Relaxed surfaces of SrBa4Ge3 (I4/mcm)

Miller indices refer to the conventional cell with roughly a = 8.3 Å, c = 16.2 Å. A slab's termination, or an adsorbate's site, needn't be the most stable one. Unless it was free, the lattice is the bulk crystal's, which may come from another functional.

A (001) slab (16 Ba, 12 Ge and 4 Sr atoms), relaxed in PBEsol with the first 10 atoms held:
32
Lattice="8.2871 0 0 0 8.2871 0 0 0 32.2818" pbc="T T F"
Ba 2.637 1.506 14.364
Ba 6.781 2.637 14.364
Ba 1.506 5.65 14.364
Ba 5.65 6.781 14.364
Ge 0 0 16.141
Ge 4.144 4.144 16.141
Ba 5.65 1.506 17.918
Ba 1.506 2.637 17.918
Ba 6.781 5.65 17.918
Ba 2.637 6.781 17.918
Ge 0 0 8.815
Ba 2.622 1.496 9.68
Ba 6.791 2.622 9.68
Ba 1.496 5.665 9.68
Ba 5.665 6.791 9.68
Sr 0 0 12.013
Ge 5.047 0.914 12.014
Ge 0.914 3.24 12.014
Ge 7.373 5.047 12.014
Ge 3.24 7.373 12.014
Sr 4.144 4.144 12.143
Sr 0 0 20.139
Ge 3.229 0.904 20.267
Ge 7.383 3.229 20.267
Sr 4.144 4.144 20.269
Ge 0.904 5.058 20.267
Ge 5.058 7.383 20.267
Ba 5.64 1.521 22.602
Ba 1.521 2.647 22.602
Ba 6.766 5.64 22.602
Ba 2.647 6.766 22.602
Ge 4.144 4.144 23.467

A (001) slab (16 Ba, 12 Ge and 4 Sr atoms), relaxed in PBEsol with the first 10 atoms held:
32
Lattice="8.2871 0 0 0 8.2871 0 0 0 30.5051" pbc="T T F"
Ba 5.65 1.506 14.364
Ba 1.506 2.637 14.364
Ba 6.781 5.65 14.364
Ba 2.637 6.781 14.364
Ge 0 0 16.141
Ge 4.144 4.144 16.141
Ba 2.637 1.506 17.918
Ba 6.781 2.637 17.918
Ba 1.506 5.65 17.918
Ba 5.65 6.781 17.918
Ge 0 0 8.764
Ge 4.144 4.144 8.764
Ba 5.629 1.485 9.589
Ba 1.485 2.658 9.589
Ba 6.802 5.629 9.589
Ba 2.658 6.802 9.589
Sr 0 0 11.95
Sr 4.144 4.144 11.95
Ge 3.249 0.894 12.037
Ge 7.393 3.249 12.037
Ge 0.894 5.038 12.037
Ge 5.038 7.393 12.037
Sr 0 0 20.105
Sr 4.144 4.144 20.105
Ge 5.06 0.917 20.323
Ge 0.917 3.227 20.323
Ge 7.37 5.06 20.323
Ge 3.227 7.37 20.323
Ba 2.64 1.503 22.563
Ba 6.784 2.64 22.563
Ba 1.503 5.647 22.563
Ba 5.647 6.784 22.563

A (112) slab (24 Ba, 18 Ge and 6 Sr atoms), relaxed in PBEsol:
48
Lattice="10.1119 0 0 0 11.7197 0 0 0 30.1268" pbc="T T F"
Sr 7.284 11.642 8.448
Ba 9.076 8.232 8.677
Ba 3.567 6.616 8.882
Ba 3.221 10.936 8.954
Ge 5.959 8.944 9.308
Ba 8.138 3.406 9.657
Ge 5.203 1.624 10.247
Ge 10.01 11.661 10.165
Ba 1.945 2.844 10.477
Ge 5.067 4.162 10.453
Ge 0.293 5.868 10.5
Ge 4.282 8.817 11.291
Ba 6.884 6.654 11.612
Ba 7.011 10.894 11.798
Ba 1.036 8.915 11.946
Sr 3.126 5.822 12.571
Sr 3.52 0.048 12.823
Ba 5.743 2.991 13.43
Ba 9.881 0.88 13.581
Ba 9.825 5.08 13.774
Ge 2.406 2.918 14.011
Ba 4.744 8.731 14.688
Ge 6.678 0.015 15.063
Ge 6.678 5.903 15.063
Ge 1.622 7.548 15.063
Ge 1.622 10.148 15.063
Ba 8.613 8.731 15.439
Ge 0.839 2.918 16.116
Ba 3.532 5.08 16.352
Ba 3.476 0.88 16.546
Ba 7.614 2.991 16.697
Sr 9.837 0.048 17.304
Sr 0.118 5.822 17.556
Ba 2.209 8.915 18.181
Ba 6.346 10.894 18.329
Ba 6.472 6.654 18.515
Ge 9.075 8.817 18.835
Ba 1.3 2.844 19.65
Ge 2.952 5.868 19.627
Ge 8.289 4.162 19.674
Ge 8.153 1.624 19.88
Ge 3.347 11.661 19.962
Ba 5.219 3.406 20.47
Ge 7.398 8.944 20.819
Ba 9.789 6.616 21.245
Ba 0.024 10.936 21.173
Ba 4.281 8.232 21.45
Sr 6.073 11.642 21.679

A (102) slab (32 Ba, 24 Ge and 8 Sr atoms), relaxed in PBEsol with the first 32 atoms held:
64
Lattice="8.2871 0 0 0 23.3741 0 0 0 25.8529" pbc="T T F"
Ge 0.913 9.396 10.822
Ge 7.374 21.084 10.822
Ba 1.506 6.028 10.866
Ba 6.781 17.715 10.866
Ba 5.65 0.585 11.268
Ba 2.637 12.272 11.268
Ge 0 2.905 11.466
Sr 4.144 8.749 11.466
Ge 0 14.592 11.466
Sr 4.144 20.436 11.466
Ba 5.65 5.226 11.663
Ba 2.637 16.913 11.663
Ge 7.374 8.101 12.109
Ba 6.781 11.47 12.066
Ge 0.913 19.789 12.109
Ba 1.506 23.157 12.066
Ge 3.23 6.458 13.743
Ge 5.057 18.145 13.743
Ba 2.637 3.09 13.787
Ba 5.65 14.777 13.787
Ba 1.506 9.334 14.19
Ba 6.781 21.021 14.19
Sr 0 5.811 14.387
Ge 4.144 11.654 14.387
Sr 0 17.498 14.387
Ge 4.144 23.341 14.387
Ba 6.781 2.288 14.585
Ba 1.506 13.975 14.585
Ge 5.057 5.163 15.031
Ba 5.65 8.531 14.987
Ge 3.23 16.85 15.031
Ba 2.637 20.219 14.987
Ba 2.868 9.029 7.888
Ba 5.419 20.716 7.888
Ge 5.083 0.755 8.153
Ba 6.413 3.686 8.158
Ge 3.204 12.442 8.153
Ba 1.874 15.373 8.158
Sr 8.202 0.141 8.811
Ba 2.671 2.873 8.798
Ba 6.758 8.186 8.768
Sr 0.085 11.828 8.811
Ba 5.616 14.56 8.798
Ba 1.529 19.873 8.768
Ge 4.211 6.065 8.867
Ge 4.076 17.752 8.867
Ge 5.147 11.116 9.135
Ge 3.14 22.803 9.135
Ge 1.004 3.443 16.718
Ge 7.283 15.131 16.718
Sr 4.228 2.732 17.042
Ge 0.068 8.494 16.986
Sr 4.059 14.419 17.042
Ge 8.219 20.182 16.986
Ba 1.473 0 17.055
Ba 2.614 6.374 17.084
Ba 6.814 11.687 17.055
Ba 5.673 18.061 17.084
Ge 7.348 2.118 17.7
Ba 2.27 10.874 17.695
Ge 0.939 13.805 17.7
Ba 6.018 22.561 17.695
Ba 7.011 5.531 17.965
Ba 1.276 17.218 17.965

A (103) slab (24 Ba, 18 Ge and 6 Sr atoms), relaxed in PBEsol with the first 19 atoms held:
48
Lattice="8.2871 0 0 -4.1435 14.9141 0 0 0 29.5137" pbc="T T F"
Ba 5.65 7.104 12.456
Ge 4.144 10.284 12.479
Ba -2.637 13.464 12.503
Ge 0.913 1.861 13.119
Ba 1.506 12.521 13.128
Sr 4.144 1.1 13.624
Ge 7.374 0.339 14.128
Ba 2.637 4.593 14.12
Ba 6.781 3.65 14.745
Ge 0 6.83 14.769
Ba -1.506 10.01 14.792
Ba 2.637 9.067 15.417
Ge -0.913 13.322 15.409
Sr 4.144 12.561 15.913
Ba 1.506 1.14 16.409
Ge 0.913 11.8 16.418
Ba 5.65 0.197 17.035
Ge 4.144 3.377 17.058
Ba 5.65 6.557 17.082
Ba 1.339 5.888 7.984
Ba 5.671 4.85 8.545
Ge 0.003 3.078 8.588
Ge 0.881 9.035 9.012
Ba 2.204 11.91 9.263
Ge -1.076 7.613 9.59
Sr 3.973 8.383 9.637
Ba -1.585 10.983 9.762
Ba 2.678 1.918 10.02
Ge 0.006 13.821 10.581
Ba 6.757 1.15 10.765
Ge 3.201 5.457 10.801
Sr 0.027 4.529 11.315
Ge 4.974 3.854 11.783
Ba 1.356 8.128 12.044
Ba 1.372 5.497 17.479
Ge 5.023 9.83 17.798
Sr 0.031 9.027 18.097
Ba -1.542 12.556 18.693
Ge 3.18 8.213 18.781
Ge 4.17 14.659 18.98
Ba 2.69 11.691 19.415
Ba 6.775 2.692 19.734
Sr 4.008 5.212 19.884
Ge -1.044 6.139 19.934
Ba 2.221 1.758 20.232
Ge 0.93 4.603 20.502
Ba 5.622 8.808 20.911
Ba 1.37 7.614 21.521
